Relaxed structures from a DFT study of these cases:
- an O vacancy with added H and F near the interface of amorphous HfO2 on amorphous In3GaZn2O8
- an O vacancy near the interface of amorphous HfO2 on amorphous In3GaZn2O8

They can include metastable forms and reference structures, such as a clean host or a free molecule. Learned potentials proposed many of the starting structures, and made any amorphous part.

A periodic cell (FGa10HHf40In30O159Zn20, charge +2), relaxed in r2SCAN:
261
Lattice="11 0 0 0 11 0 0 0 26.6804" pbc="T T T"
O 4.343 5.711 0.334
In 1.721 9.239 0.283
O 5.068 10.977 0.519
Ga 0.835 4.064 0.74
O 3.47 8.234 0.731
In 9.622 1.813 0.948
O 10.506 5.372 0.906
Zn 5.05 1.852 1.065
O 0.403 7.762 1.13
O 6.981 5.277 1.428
Zn 6.904 7.375 1.431
O 7.426 9.621 1.478
O 8.854 7.317 1.594
In 9.624 9.366 1.8
O 0.56 2.6 1.903
O 0.708 10.18 1.931
In 1.851 0.935 2.037
O 1.929 5.012 2.01
In 4.846 9.479 1.968
In 3.65 6.471 2.113
Zn 7.218 0.39 2.254
In 8.867 5.24 2.318
O 3.547 2.148 2.39
Ga 0.727 6.433 2.407
O 9.234 0.383 2.473
O 6.38 2.234 2.52
Zn 5.908 4.09 2.46
O 9.113 3.176 2.742
O 5.376 7.581 2.764
O 3.13 10.389 2.963
Zn 3.007 3.762 3.316
O 2.115 7.297 3.312
O 4.576 4.988 3.482
O 5.798 10.674 3.534
O 10.51 5.863 3.665
In 1.565 9.209 3.75
Zn 4.294 0.872 3.77
Zn 7.739 2.388 3.942
In 10.96 3.41 3.942
O 10.283 9.061 3.9
O 0.69 1.284 4.211
O 7.883 5.61 4.214
In 9.966 0.111 4.502
In 5.765 6.555 4.648
In 9.239 7.349 4.658
O 8.023 0.658 4.934
O 1.839 3.824 4.852
O 7.277 8.057 4.904
In 6.645 9.916 5.311
O 3.525 1.382 5.411
O 7.04 3.063 5.642
O 9.776 3.655 5.624
O 3.863 6.87 5.743
Ga 8.063 4.627 5.817
O 1.874 9.158 5.816
In 1.558 1.391 6.154
In 2.603 5.237 6.198
O 6.286 5.449 6.327
O 4.743 9.699 6.352
O 10.739 0.088 6.492
O 9.876 7.973 6.535
Ga 3.398 8.422 6.591
Ga 4.24 0.426 6.814
Zn 5.462 3.558 6.804
In 7.618 1.414 6.928
Zn 0.304 9.2 6.943
O 7.465 10.345 7.189
O 5.553 1.553 7.387
O 8.775 5.348 7.41
O 0.985 5.578 7.412
O 3.777 4.15 7.476
In 10.54 4.027 7.625
O 2.71 0.415 7.815
O 0.842 2.345 7.907
Ga 9.094 7.099 7.901
O 9.072 2.317 8.052
Zn 6.427 6.029 8.115
O 2.967 8.1 8.418
In 10.353 0.597 8.513
O 6.331 4.045 8.748
O 7.499 7.583 8.731
O 0.527 9.749 8.856
Zn 1.352 6.686 8.952
In 7.003 9.698 9.069
Zn 2.126 2.067 9.333
O 10.347 7.034 9.257
Zn 5.375 1.309 9.378
In 2.635 9.985 9.401
In 4.337 4.445 9.501
O 4.898 10.38 9.593
O 7.247 1.158 9.661
In 8.013 3.328 9.672
O 5.309 6.398 9.729
O 9.065 10.016 9.686
O 10.012 4.269 9.763
O 3.988 2.458 9.91
O 2.659 5.627 10.139
Ga 10.504 8.787 10.237
O 10.421 1.216 10.474
In 3.694 7.395 10.54
O 2.294 0.533 10.715
O 1.261 7.859 10.72
Ga 9.757 5.932 10.765
In 6.951 7.103 11.004
O 7.947 5.282 11.092
In 8.519 0.527 11.168
O 1.635 3.021 11.157
O 6.607 9.147 11.151
O 9.117 7.673 11.327
In 10.593 3.066 11.521
O 3.449 9.142 11.571
Ga 5.071 10.136 11.566
O 8.483 2.67 11.713
Zn 0.744 0.384 11.798
In 3.511 1.955 11.952
In 2.025 4.869 12.023
O 10.818 9.689 12.035
O 4.009 4.083 12.128
O 5.373 0.905 12.243
O 10.828 5.243 12.161
O 5.243 6.824 12.455
Zn 7.848 4.169 12.693
In 1.379 8.356 12.749
O 8.116 10.777 13.039
O 10.81 1.534 13.099
In 9.125 8.812 13.091
Ga 4.939 5.178 13.226
O 2.182 6.464 13.446
O 2.506 0.982 13.573
O 5.147 9.859 13.643
O 6.393 4.222 13.809
O 1.209 3.919 13.935
O 10.676 7.572 13.886
Zn 5.785 8.036 13.931
O 7.66 7.718 14.01
Hf 6.284 0.436 14.209
F 9.245 4.46 14.207
Zn 9.475 0.974 14.324
Hf 0.119 5.689 14.34
Zn 3.34 10.38 14.334
Hf 1.121 2.1 14.672
O 2.22 8.787 14.685
O 4.294 5.329 14.985
O 5.181 1.971 15.072
O 8.011 0.49 15.387
Hf 3.095 6.977 15.362
Zn 8.245 6.797 15.54
O 0.265 10.845 15.534
O 10.326 2.421 15.591
O 4.863 7.982 15.661
Hf 5.782 3.938 15.772
O 1.473 5.884 15.934
O 9.925 5.866 16.062
O 5.77 10.762 16.137
H 10.553 0.018 16.192
O 2.394 2.378 16.22
O 3.047 10.758 16.28
O 7.457 2.846 16.373
O 6.979 5.458 16.368
Hf 9.233 3.883 16.492
Hf 4.311 1.232 16.837
Hf 1.458 9.624 16.782
O 7.635 7.97 17.031
Hf 5.789 8.948 17.178
Hf 7.776 0.961 17.321
O 4.59 3.428 17.32
O 2.498 7.843 17.294
O 10.778 8.24 17.396
O 0.124 4.119 17.59
O 9.499 10.718 17.626
Hf 0.653 6.399 17.746
Hf 2.028 3.32 17.918
O 9.233 2.12 18.225
O 8.649 4.693 18.228
O 5.924 1.296 18.28
Hf 7.072 6.051 18.344
Hf 9.027 8.828 18.341
O 5.321 7.396 18.425
O 4.484 9.9 18.511
O 7.227 10.067 18.488
O 1.295 10.624 18.499
O 3.352 1.872 18.671
O 2.181 5.187 18.735
O 0.887 2.119 19.099
Hf 10.48 0.571 19.256
O 5.984 4.807 19.294
Hf 5.231 3.004 19.448
Hf 3.647 8.143 19.437
Hf 10.06 3.683 19.466
O 10.676 5.854 19.532
O 8.354 7.207 19.483
O 1.5 7.698 19.732
O 10.01 9.508 19.983
Hf 5.899 10.702 20.032
Hf 2.506 0.666 20.108
O 6.825 2.427 20.485
O 4.516 1.028 20.722
O 9.822 1.937 20.704
O 8.709 4.496 20.737
Hf 1.535 5.766 20.685
O 3.636 6.554 20.679
O 2.716 9.7 20.748
O 5.076 9.027 20.9
O 0.634 0.178 21.011
O 0.502 3.971 21.04
O 4.292 3.684 21.141
Hf 9.284 6.344 21.17
Hf 0.701 9.065 21.203
O 7.328 10.64 21.373
O 2.296 1.915 21.721
O 0.104 6.972 21.881
Hf 7.487 3.458 21.997
Hf 0.311 2.122 22.112
O 8.016 7.61 22.092
Hf 4.407 5.48 22.255
O 6.419 5.183 22.383
O 2.26 5.627 22.563
Hf 3.903 9.122 22.618
Hf 4.15 2.134 22.664
Hf 8.202 9.523 22.674
O 1.96 8.552 22.824
O 10.22 9.388 22.789
O 4.195 0.02 23.117
O 8.867 5.369 23.087
O 6.191 2.336 23.243
O 8.907 2.598 23.268
O 4.812 7.357 23.277
O 4.034 4.028 23.631
O 0.603 0.656 23.732
O 0.449 3.236 23.819
Hf 7.259 6.577 23.817
Hf 1.351 6.861 23.859
O 7.275 8.637 24.27
O 8.618 10.911 24.254
Hf 9.733 4.184 24.544
O 3.216 1.817 24.564
Hf 7.521 1.686 24.688
Hf 10.507 10.228 24.702
O 6.132 0.172 24.926
O 10.927 5.892 24.91
O 3.747 9.178 24.857
O 5.749 5.768 24.994
O 2.804 6.286 25.065
O 0.589 8.486 25.247
Hf 4.124 0.1 25.274
Hf 1.181 1.866 25.288
O 8.048 3.494 25.485
O 8.395 6.252 25.505
Hf 3.866 4.285 25.606
Hf 4.487 7.36 25.607
Hf 7.279 9.87 26.087
O 10.845 0.537 26.211
O 10.6 3.099 26.191
O 9.289 9.129 26.218
O 5.307 3.112 26.333
O 2.171 3.49 26.287
Zn 6.764 4.667 26.303
Hf 10.026 7.095 26.36
O 2.384 0.291 26.515
O 7.922 0.944 26.648
O 6.043 8.265 26.561

A periodic cell (FGa10HHf40In30O159Zn20, charge +2), relaxed in HSE06:
261
Lattice="11 0 0 0 11 0 0 0 26.6804" pbc="T T T"
O 4.343 5.766 0.328
In 1.715 9.241 0.279
O 5.057 0.001 0.524
Ga 0.827 4.069 0.745
O 3.474 8.276 0.722
O 10.505 5.386 0.908
In 9.637 1.814 0.951
Zn 5.069 1.867 1.084
O 0.404 7.778 1.118
O 7.019 5.301 1.428
Zn 6.907 7.395 1.427
O 7.438 9.653 1.471
O 8.861 7.349 1.581
In 9.627 9.388 1.797
O 0.594 2.585 1.902
O 0.712 10.195 1.924
In 1.888 0.932 1.961
O 1.937 5.049 1.968
In 4.843 9.507 1.967
In 3.662 6.51 2.106
Zn 7.22 0.393 2.294
In 8.891 5.263 2.333
O 3.557 2.144 2.408
Zn 5.931 4.115 2.439
Ga 0.735 6.451 2.396
O 9.243 0.399 2.475
O 6.425 2.261 2.511
O 9.164 3.202 2.757
O 5.377 7.616 2.763
O 3.116 10.398 2.949
Zn 3.017 3.801 3.26
O 2.123 7.333 3.276
O 4.598 5.022 3.448
O 5.777 10.687 3.552
O 10.504 5.937 3.651
In 1.561 9.224 3.74
Zn 4.242 0.86 3.806
Zn 7.771 2.41 3.939
O 10.281 9.088 3.899
In 10.989 3.379 3.971
O 7.905 5.625 4.223
O 0.657 1.302 4.29
In 9.96 0.113 4.511
In 5.769 6.564 4.645
In 9.239 7.376 4.654
O 1.85 3.93 4.771
O 8.023 0.652 4.925
O 7.277 8.072 4.886
In 6.632 9.913 5.314
O 3.478 1.333 5.46
O 7.081 3.07 5.648
O 9.809 3.683 5.636
O 3.855 6.872 5.735
Ga 8.095 4.639 5.819
O 1.875 9.175 5.805
In 1.533 1.246 6.22
In 2.603 5.235 6.186
O 6.311 5.462 6.312
O 4.743 9.692 6.352
O 10.702 0.035 6.522
O 9.895 7.924 6.538
Ga 3.394 8.42 6.591
Zn 5.5 3.566 6.798
Ga 4.251 0.409 6.851
In 7.628 1.408 6.909
Zn 0.309 9.167 6.957
O 7.45 10.35 7.187
O 5.57 1.552 7.374
O 3.812 4.177 7.444
O 8.785 5.316 7.438
O 1.02 5.511 7.451
In 10.557 3.983 7.642
O 2.732 0.355 7.864
O 0.844 2.286 7.921
Ga 9.133 7.057 7.917
O 9.078 2.277 8.046
Zn 6.464 6.006 8.113
O 2.967 8.082 8.413
In 10.327 0.558 8.543
O 7.533 7.566 8.728
O 6.353 4.028 8.761
O 0.536 9.728 8.877
Zn 1.4 6.653 8.97
In 7.039 9.678 9.067
O 10.391 7 9.267
Zn 5.411 1.316 9.371
Zn 2.12 2.024 9.366
In 2.658 9.932 9.448
In 4.341 4.441 9.452
O 4.972 10.386 9.579
O 7.28 1.167 9.703
In 8.033 3.292 9.678
O 5.313 6.379 9.715
O 9.073 10.01 9.703
O 10.013 4.223 9.776
O 4.003 2.466 9.905
O 2.692 5.59 10.194
Ga 10.522 8.759 10.237
O 10.413 1.198 10.493
In 3.723 7.342 10.607
O 2.316 0.501 10.738
O 1.31 7.852 10.742
Ga 9.769 5.884 10.764
In 6.954 7.063 10.972
O 7.956 5.266 11.111
O 6.643 9.098 11.143
In 8.527 0.521 11.214
O 1.627 2.974 11.181
O 9.134 7.633 11.289
O 3.525 9.139 11.516
Ga 5.133 10.126 11.541
In 10.593 3.029 11.576
O 8.493 2.661 11.723
Zn 0.727 0.354 11.777
In 3.575 1.933 11.926
O 10.819 9.643 12.034
In 2.021 4.8 12.059
O 5.44 0.889 12.227
O 3.983 4.034 12.217
O 10.829 5.2 12.169
O 5.213 6.794 12.436
Zn 7.858 4.147 12.715
In 1.319 8.279 12.77
In 9.1 8.731 13.04
O 10.803 1.484 13.135
O 8.174 10.702 13.064
Ga 4.924 5.168 13.252
O 2.14 6.397 13.479
O 2.65 0.982 13.565
O 5.2 9.864 13.639
O 6.395 4.233 13.818
O 10.638 7.515 13.883
Zn 5.773 8.021 13.91
O 1.138 3.828 13.967
O 7.64 7.675 13.986
Hf 6.326 0.444 14.213
F 9.278 4.366 14.275
Zn 3.39 10.318 14.343
Hf 0.135 5.623 14.364
Zn 9.688 0.562 14.472
Hf 1.218 1.928 14.616
O 2.219 8.762 14.63
O 4.321 5.362 15.019
O 5.198 1.976 15.077
O 8.031 0.505 15.39
Hf 3.067 6.994 15.395
O 0.411 10.981 15.386
Zn 8.26 6.842 15.543
O 4.839 8.007 15.644
O 10.335 2.383 15.731
Hf 5.779 3.928 15.771
O 1.47 5.851 15.96
O 9.918 5.896 16.072
O 5.791 10.792 16.148
O 2.378 2.365 16.223
O 3.059 10.741 16.274
O 7.426 2.833 16.407
O 7.089 5.393 16.374
H 10.419 1.849 16.531
Hf 9.118 3.991 16.568
Hf 1.324 9.758 16.681
Hf 4.288 1.247 16.834
O 7.592 7.968 17.041
Hf 5.747 8.971 17.175
Hf 7.74 0.949 17.317
O 4.58 3.428 17.306
O 2.423 7.867 17.261
O 10.729 8.283 17.373
O 0.078 4.143 17.597
Hf 0.656 6.467 17.746
O 9.435 10.73 17.682
Hf 1.989 3.352 17.895
O 9.246 2.142 18.185
O 5.893 1.298 18.294
O 8.62 4.727 18.294
Hf 7.025 6.094 18.345
O 5.278 7.405 18.403
Hf 8.992 8.845 18.354
O 4.456 9.906 18.511
O 7.173 10.053 18.488
O 1.245 10.692 18.457
O 3.326 1.913 18.666
O 2.159 5.201 18.736
O 0.863 2.156 19.093
Hf 10.46 0.576 19.259
O 5.947 4.823 19.261
Hf 5.207 3.016 19.446
Hf 3.603 8.163 19.427
Hf 10.073 3.696 19.481
O 10.669 5.881 19.535
O 8.314 7.215 19.492
O 1.479 7.712 19.717
O 9.998 9.506 19.988
Hf 5.862 10.704 20.029
Hf 2.479 0.694 20.091
O 6.804 2.466 20.484
O 4.489 1.044 20.711
O 9.818 1.954 20.698
Hf 1.522 5.785 20.682
O 3.608 6.578 20.679
O 2.683 9.72 20.726
O 8.723 4.501 20.763
O 5.036 9.034 20.89
O 0.619 0.194 20.999
O 0.497 3.989 21.043
O 4.29 3.703 21.151
Hf 9.276 6.356 21.165
Hf 0.684 9.079 21.204
O 7.303 10.632 21.358
O 2.281 1.927 21.715
O 0.098 6.991 21.879
Hf 7.464 3.488 22
Hf 0.301 2.138 22.111
O 8.021 7.626 22.098
Hf 4.388 5.501 22.26
O 6.407 5.217 22.38
O 2.249 5.644 22.562
Hf 3.887 9.14 22.615
Hf 4.14 2.151 22.662
Hf 8.194 9.54 22.669
O 1.95 8.568 22.815
O 10.213 9.409 22.788
O 4.199 0.036 23.113
O 8.856 5.389 23.088
O 6.183 2.352 23.245
O 8.891 2.625 23.265
O 4.794 7.382 23.27
O 4.031 4.045 23.639
O 0.588 0.681 23.722
O 0.426 3.25 23.82
Hf 7.259 6.598 23.814
Hf 1.346 6.88 23.857
O 8.616 10.924 24.241
O 7.278 8.656 24.266
O 3.203 1.819 24.558
Hf 9.715 4.213 24.55
Hf 7.528 1.703 24.677
Hf 10.505 10.247 24.698
O 3.745 9.202 24.843
O 6.133 0.197 24.937
O 10.926 5.914 24.91
O 5.746 5.804 24.992
O 2.808 6.314 25.057
O 0.593 8.511 25.242
Hf 4.126 0.116 25.269
Hf 1.171 1.896 25.271
O 8.029 3.514 25.469
O 8.403 6.258 25.494
Hf 3.85 4.334 25.611
Hf 4.491 7.396 25.605
Hf 7.292 9.897 26.085
O 10.853 0.559 26.198
O 10.587 3.115 26.2
O 9.297 9.151 26.213
O 2.158 3.513 26.272
Zn 6.758 4.693 26.303
O 5.27 3.177 26.387
Hf 10.02 7.111 26.367
O 2.382 0.293 26.513
O 7.95 0.965 26.625
O 6.048 8.298 26.557

A periodic cell (FGa10HHf40In30O159Zn20, charge +2), relaxed in HSE06:
261
Lattice="11 0 0 0 11 0 0 0 26.6804" pbc="T T T"
O 4.342 5.759 0.33
In 1.715 9.235 0.283
O 5.05 0.002 0.537
Ga 0.828 4.062 0.747
O 3.475 8.269 0.724
O 10.505 5.377 0.91
In 9.639 1.808 0.952
Zn 5.052 1.869 1.091
O 0.407 7.768 1.121
O 7.014 5.297 1.425
Zn 6.905 7.391 1.428
O 7.441 9.641 1.467
O 8.861 7.34 1.58
In 9.624 9.381 1.797
O 0.584 2.582 1.903
O 0.707 10.187 1.927
In 1.877 0.927 1.972
O 1.933 5.039 1.978
In 4.834 9.501 1.971
In 3.656 6.503 2.106
Zn 7.212 0.394 2.264
In 8.884 5.257 2.33
O 3.543 2.144 2.411
Zn 5.925 4.115 2.438
Ga 0.731 6.443 2.4
O 9.235 0.394 2.475
O 6.413 2.259 2.514
O 9.152 3.197 2.756
O 5.372 7.611 2.762
O 3.11 10.393 2.955
Zn 3.009 3.796 3.278
O 2.119 7.325 3.281
O 4.59 5.018 3.45
O 5.777 10.686 3.542
O 10.498 5.926 3.654
In 1.553 9.216 3.741
Zn 4.246 0.86 3.798
Zn 7.758 2.401 3.941
O 10.273 9.084 3.899
In 10.974 3.387 3.967
O 7.892 5.626 4.218
O 0.647 1.306 4.276
In 9.95 0.113 4.506
In 5.758 6.565 4.644
In 9.228 7.372 4.65
O 1.837 3.918 4.791
O 8.015 0.653 4.934
O 7.266 8.071 4.891
In 6.626 9.917 5.308
O 3.473 1.348 5.444
O 7.061 3.07 5.648
O 9.79 3.686 5.631
O 3.846 6.872 5.742
Ga 8.073 4.639 5.814
O 1.861 9.163 5.806
In 1.524 1.284 6.2
In 2.589 5.24 6.198
O 6.291 5.461 6.31
O 4.727 9.701 6.341
O 10.7 0.048 6.511
O 9.871 7.936 6.533
Ga 3.386 8.425 6.586
Ga 4.235 0.418 6.835
Zn 5.476 3.569 6.8
In 7.605 1.412 6.917
Zn 0.29 9.175 6.947
O 7.422 10.355 7.189
O 5.547 1.558 7.376
O 8.764 5.328 7.426
O 0.993 5.536 7.44
O 3.792 4.18 7.459
In 10.536 4 7.628
O 2.71 0.377 7.841
O 0.83 2.308 7.908
Ga 9.096 7.073 7.907
O 9.063 2.287 8.043
Zn 6.439 6.013 8.111
O 2.962 8.101 8.415
In 10.325 0.572 8.526
O 7.501 7.578 8.723
O 6.334 4.039 8.756
O 0.513 9.735 8.867
Zn 1.347 6.66 8.973
In 7.003 9.682 9.064
Zn 2.114 2.047 9.348
O 10.34 7.02 9.267
Zn 5.374 1.313 9.376
In 2.624 9.963 9.422
In 4.331 4.438 9.473
O 4.921 10.384 9.58
O 7.245 1.186 9.684
In 8.014 3.312 9.664
O 5.305 6.381 9.723
O 9.049 10.017 9.69
O 9.995 4.25 9.758
O 3.982 2.467 9.914
O 2.675 5.615 10.16
Ga 10.496 8.775 10.243
O 10.408 1.202 10.476
In 3.702 7.378 10.524
O 2.295 0.517 10.723
O 1.257 7.853 10.725
Ga 9.748 5.917 10.768
In 6.941 7.087 10.987
O 7.945 5.285 11.095
O 6.598 9.12 11.133
In 8.508 0.533 11.169
O 1.622 3.009 11.155
O 9.109 7.665 11.323
In 10.59 3.053 11.511
O 3.47 9.123 11.522
Ga 5.077 10.126 11.547
O 8.492 2.674 11.708
Zn 0.732 0.373 11.798
In 3.509 1.942 11.949
In 2.025 4.842 12.027
O 10.816 9.668 12.038
O 10.832 5.223 12.147
O 5.359 0.887 12.238
O 3.984 4.053 12.171
O 5.26 6.794 12.457
Zn 7.841 4.164 12.69
In 1.348 8.315 12.751
O 8.117 10.773 13.028
O 10.811 1.53 13.098
In 9.117 8.801 13.076
Ga 4.932 5.159 13.235
O 2.168 6.441 13.444
O 2.509 0.983 13.57
O 5.141 9.851 13.633
O 6.385 4.199 13.809
O 1.202 3.905 13.931
O 10.657 7.548 13.874
Zn 5.786 8.027 13.922
O 7.668 7.762 14.048
Hf 6.278 0.422 14.206
F 9.238 4.476 14.207
Zn 9.468 0.983 14.326
Hf 0.124 5.669 14.331
Zn 3.33 10.369 14.332
Hf 1.119 2.087 14.668
O 2.212 8.772 14.66
O 4.306 5.331 14.994
O 5.189 1.958 15.078
O 7.999 0.491 15.381
Hf 3.089 6.973 15.36
O 10.321 2.426 15.58
Zn 8.259 6.802 15.551
O 0.271 10.85 15.552
O 4.856 7.976 15.658
Hf 5.789 3.931 15.774
O 1.477 5.864 15.922
O 9.943 5.856 16.067
O 5.767 10.754 16.139
H 10.557 0.018 16.202
O 2.386 2.364 16.223
O 3.048 10.745 16.281
O 7.458 2.838 16.384
O 7.003 5.44 16.368
Hf 9.231 3.876 16.503
Hf 4.311 1.228 16.836
Hf 1.459 9.619 16.792
O 7.633 7.954 17.054
Hf 5.786 8.937 17.176
Hf 7.776 0.955 17.318
O 4.591 3.406 17.311
O 2.475 7.831 17.27
O 10.77 8.231 17.405
O 0.123 4.11 17.593
O 9.494 10.716 17.633
Hf 0.636 6.378 17.721
Hf 2.029 3.313 17.915
O 9.24 2.118 18.22
O 8.663 4.697 18.234
O 5.926 1.287 18.287
Hf 7.081 6.048 18.343
O 5.324 7.393 18.427
Hf 9.026 8.828 18.353
O 4.49 9.884 18.515
O 7.223 10.061 18.481
O 1.295 10.623 18.503
O 3.357 1.875 18.673
O 2.168 5.184 18.723
O 0.896 2.116 19.101
Hf 10.486 0.573 19.255
O 5.983 4.794 19.263
Hf 5.237 2.996 19.454
Hf 10.067 3.682 19.471
O 10.687 5.858 19.533
O 8.359 7.204 19.492
Hf 3.668 8.138 19.465
O 1.528 7.708 19.753
O 10.019 9.515 19.983
Hf 5.892 10.693 20.025
Hf 2.506 0.673 20.111
O 6.827 2.437 20.495
O 4.519 1.023 20.72
O 9.836 1.939 20.7
O 8.715 4.495 20.738
Hf 1.542 5.775 20.676
O 3.644 6.529 20.674
O 2.721 9.713 20.761
O 5.066 9.017 20.904
O 0.64 0.186 21.007
O 0.506 3.975 21.035
O 4.317 3.683 21.157
Hf 9.295 6.34 21.168
Hf 0.711 9.07 21.203
O 7.323 10.616 21.36
O 2.304 1.919 21.723
O 0.113 6.977 21.878
Hf 7.484 3.474 22.004
Hf 0.321 2.131 22.108
O 8.038 7.608 22.099
Hf 4.404 5.483 22.273
O 6.42 5.201 22.388
O 2.262 5.633 22.559
Hf 3.901 9.137 22.629
Hf 4.159 2.138 22.672
Hf 8.211 9.522 22.669
O 1.963 8.558 22.826
O 10.227 9.393 22.789
O 4.215 0.031 23.127
O 8.867 5.363 23.079
O 6.199 2.342 23.252
O 8.902 2.61 23.27
O 4.801 7.37 23.274
O 4.038 4.027 23.646
O 0.602 0.669 23.725
O 0.436 3.24 23.821
Hf 7.27 6.581 23.814
Hf 1.354 6.867 23.852
O 8.625 10.907 24.245
O 7.289 8.639 24.265
O 3.213 1.81 24.57
Hf 9.725 4.2 24.553
Hf 7.54 1.688 24.681
Hf 10.517 10.235 24.696
O 3.752 9.194 24.849
O 6.141 0.185 24.948
O 10.935 5.903 24.91
O 5.754 5.793 24.994
O 2.815 6.3 25.054
O 0.6 8.498 25.246
Hf 4.132 0.108 25.282
Hf 1.178 1.884 25.275
O 8.037 3.499 25.473
O 8.416 6.24 25.488
Hf 3.85 4.324 25.616
Hf 4.496 7.384 25.605
Hf 7.304 9.879 26.08
O 10.854 0.55 26.198
O 10.592 3.105 26.2
O 9.306 9.138 26.213
O 2.16 3.503 26.279
Zn 6.761 4.677 26.302
O 5.273 3.173 26.394
Hf 10.029 7.101 26.367
O 2.382 0.283 26.519
O 7.954 0.952 26.633
O 6.052 8.29 26.553
